Relaxed structures from a DFT study of these cases:
- Ir in place of one Al atom in the top plane of the Al/Sc-terminated Al3Sc(111) surface
- Ir in place of one Al atom 2.5 Å below the Al/Sc-terminated Al3Sc(111) surface
- Ir in place of one Al atom 4.9 Å below the Al/Sc-terminated Al3Sc(111) surface

They can include metastable forms, forms that only their symmetry keeps from distorting, and reference structures, such as a clean host or a free molecule. Many lattices were held, and may come from another functional. Learned potentials proposed many of the starting structures, and made any amorphous part.

A slab (53 Al, 1 Ir and 18 Sc atoms), relaxed in rev-vdW-DF2 with the first 24 atoms held:
72
Lattice="10.0212 0 0 -5.0106 8.6786 0 0 0 25.3" pbc="T T F"
Sc 3.34 0 5.5
Al 8.351 0 5.5
Al 0.835 1.446 5.5
Al 5.846 1.446 5.5
Sc -1.67 2.893 5.5
Al 3.34 2.893 5.5
Al 0.835 4.339 5.5
Al 5.846 4.339 5.5
Al -1.67 5.786 5.5
Sc 3.34 5.786 5.5
Al -4.176 7.232 5.5
Al 0.835 7.232 5.5
Al 1.67 0 7.862
Sc 6.681 0 7.862
Al -0.835 1.446 7.862
Al 4.176 1.446 7.862
Sc 1.67 2.893 7.862
Al 6.681 2.893 7.862
Al -0.835 4.339 7.862
Al 4.175 4.339 7.862
Sc -3.34 5.786 7.862
Al 1.67 5.786 7.862
Al -0.835 7.232 7.862
Al 4.175 7.232 7.862
Sc 0.001 0.003 10.241
Al 5.012 0.003 10.24
Al 7.517 1.449 10.234
Al 2.505 1.453 10.243
Al 0.007 2.892 10.237
Sc 5.013 2.895 10.241
Al 2.507 4.339 10.24
Al 7.512 4.345 10.237
Sc 0 5.785 10.238
Al 5.017 5.788 10.243
Al -2.506 7.233 10.24
Al 2.508 7.235 10.24
Sc 3.339 0.007 12.624
Al 8.366 0.002 12.606
Al 0.835 1.445 12.621
Al 5.841 1.46 12.606
Sc -1.665 2.901 12.605
Al 3.34 2.898 12.618
Al 0.843 4.336 12.606
Al 5.845 4.339 12.621
Al -1.677 5.791 12.607
Sc 3.348 5.788 12.624
Al -4.17 7.234 12.618
Al 0.829 7.222 12.598
Sc 1.661 8.663 14.93
Al 1.68 0.005 15.035
Al 4.137 1.439 15.02
Al 9.151 1.465 15.019
Sc 1.66 2.905 14.983
Al 6.714 2.871 15.017
Al -0.833 4.342 14.978
Al 4.175 4.35 15.035
Sc -3.324 5.782 14.985
Al 1.712 5.772 15.02
Al 4.189 7.195 15.021
Al -0.867 7.262 15.02
Ir 7.471 1.368 17.058
Sc 9.989 0.015 17.343
Sc 5.04 2.872 17.342
Sc -0.011 5.766 17.288
Al -0.149 2.841 17.417
Al 7.55 4.177 17.414
Al 5.074 0.01 17.453
Al 2.501 1.437 17.514
Al 2.532 4.385 17.548
Al 5.005 5.776 17.514
Al -2.479 7.279 17.547
Al 2.482 7.292 17.454

A slab (53 Al, 1 Ir and 18 Sc atoms), relaxed in rev-vdW-DF2 with the first 24 atoms held:
72
Lattice="10.0212 0 0 -5.0106 8.6786 0 0 0 25.3" pbc="T T F"
Sc 3.34 0 5.5
Al 8.351 0 5.5
Al 0.835 1.446 5.5
Al 5.846 1.446 5.5
Sc -1.67 2.893 5.5
Al 3.34 2.893 5.5
Al 0.835 4.339 5.5
Al 5.846 4.339 5.5
Al -1.67 5.786 5.5
Sc 3.34 5.786 5.5
Al -4.176 7.232 5.5
Al 0.835 7.232 5.5
Al 1.67 0 7.862
Sc 6.681 0 7.862
Al -0.835 1.446 7.862
Al 4.176 1.446 7.862
Sc 1.67 2.893 7.862
Al 6.681 2.893 7.862
Al -0.835 4.339 7.862
Al 4.175 4.339 7.862
Sc -3.34 5.786 7.862
Al 1.67 5.786 7.862
Al -0.835 7.232 7.862
Al 4.175 7.232 7.862
Sc 0.008 0 10.243
Al 2.508 1.448 10.233
Al 7.514 1.442 10.227
Al 0.013 2.896 10.247
Sc 5.006 2.9 10.243
Al 2.5 4.342 10.237
Al -2.509 4.353 10.247
Al 5.011 5.788 10.232
Al -2.5 7.229 10.237
Al 2.504 7.232 10.235
Al 0.001 8.677 10.236
Sc -0.003 5.78 10.255
Al 8.357 0.005 12.604
Al 0.84 1.439 12.614
Al 5.847 1.454 12.604
Al 3.323 2.903 12.602
Sc 8.341 2.876 12.571
Al 5.837 4.34 12.614
Sc 3.33 5.791 12.608
Al -4.158 7.222 12.602
Al 0.839 7.239 12.603
Sc -1.661 8.672 12.609
Al 0.769 4.352 12.715
Al -1.625 5.735 12.715
Sc 6.691 0.017 14.922
Al 4.179 1.41 14.999
Al -0.844 1.59 14.998
Sc 1.697 2.871 14.972
Al 6.809 2.957 14.997
Ir -0.808 4.387 15.002
Al 4.151 4.371 15
Al 1.613 5.754 14.997
Sc 6.649 5.798 14.973
Al -0.834 7.167 14.997
Al 4.143 7.216 14.999
Al -3.3 8.673 15
Sc -0.006 0.025 17.256
Sc 5.036 2.9 17.256
Sc 0 5.785 17.328
Al 5.014 0.008 17.445
Al -0.035 2.956 17.356
Al -2.432 4.339 17.356
Al 2.512 7.237 17.445
Al 2.538 1.437 17.479
Al 7.518 1.448 17.471
Al 2.555 4.35 17.538
Al 4.987 5.809 17.48
Al -2.52 7.281 17.538

A slab (53 Al, 1 Ir and 18 Sc atoms), relaxed in rev-vdW-DF2 with the first 24 atoms held:
72
Lattice="10.0212 0 0 -5.0106 8.6786 0 0 0 25.3" pbc="T T F"
Sc 3.34 0 5.5
Al 8.351 0 5.5
Al 0.835 1.446 5.5
Al 5.846 1.446 5.5
Sc -1.67 2.893 5.5
Al 3.34 2.893 5.5
Al 0.835 4.339 5.5
Al 5.846 4.339 5.5
Al -1.67 5.786 5.5
Sc 3.34 5.786 5.5
Al -4.176 7.232 5.5
Al 0.835 7.232 5.5
Al 1.67 0 7.862
Sc 6.681 0 7.862
Al -0.835 1.446 7.862
Al 4.176 1.446 7.862
Sc 1.67 2.893 7.862
Al 6.681 2.893 7.862
Al -0.835 4.339 7.862
Al 4.175 4.339 7.862
Sc -3.34 5.786 7.862
Al 1.67 5.786 7.862
Al -0.835 7.232 7.862
Al 4.175 7.232 7.862
Al 5.024 0.006 10.242
Al 7.524 1.442 10.23
Al 2.504 1.461 10.242
Al -0.008 2.903 10.222
Sc 5 2.874 10.191
Al 2.498 4.344 10.23
Sc -0.009 5.793 10.237
Al -2.503 7.235 10.233
Al 2.518 7.23 10.222
Sc -5 8.674 10.237
Al 7.448 4.348 10.33
Al 5.052 5.731 10.33
Sc 3.348 0.012 12.602
Al 8.362 0.009 12.597
Al 0.854 1.435 12.603
Al 5.852 1.588 12.59
Sc -1.615 2.873 12.605
Al 3.46 2.969 12.59
Al 0.838 4.354 12.597
Ir 5.86 4.364 12.607
Al -1.768 5.736 12.603
Sc 3.296 5.824 12.605
Al 5.852 7.122 12.603
Al 0.816 7.243 12.603
Sc 6.678 0.029 14.927
Sc 1.697 2.905 14.927
Al 6.674 2.963 14.872
Al 4.239 4.369 14.872
Al 1.695 0.012 14.985
Al 4.161 1.421 14.994
Al -0.86 1.503 15.023
Al -0.825 4.321 15.006
Sc -3.324 5.815 14.996
Al 1.732 5.792 15.023
Al 4.155 7.232 15.006
Al -0.836 7.259 14.985
Sc 5.016 2.902 17.242
Sc 0.004 0.011 17.285
Sc 0.008 5.794 17.285
Al 7.538 4.295 17.428
Al 4.96 5.783 17.428
Al 5.006 0.016 17.476
Al 2.522 1.45 17.477
Al 7.539 1.473 17.502
Al -0.002 2.899 17.504
Al 2.516 4.372 17.503
Al 2.512 7.234 17.505
Al -2.478 7.28 17.476
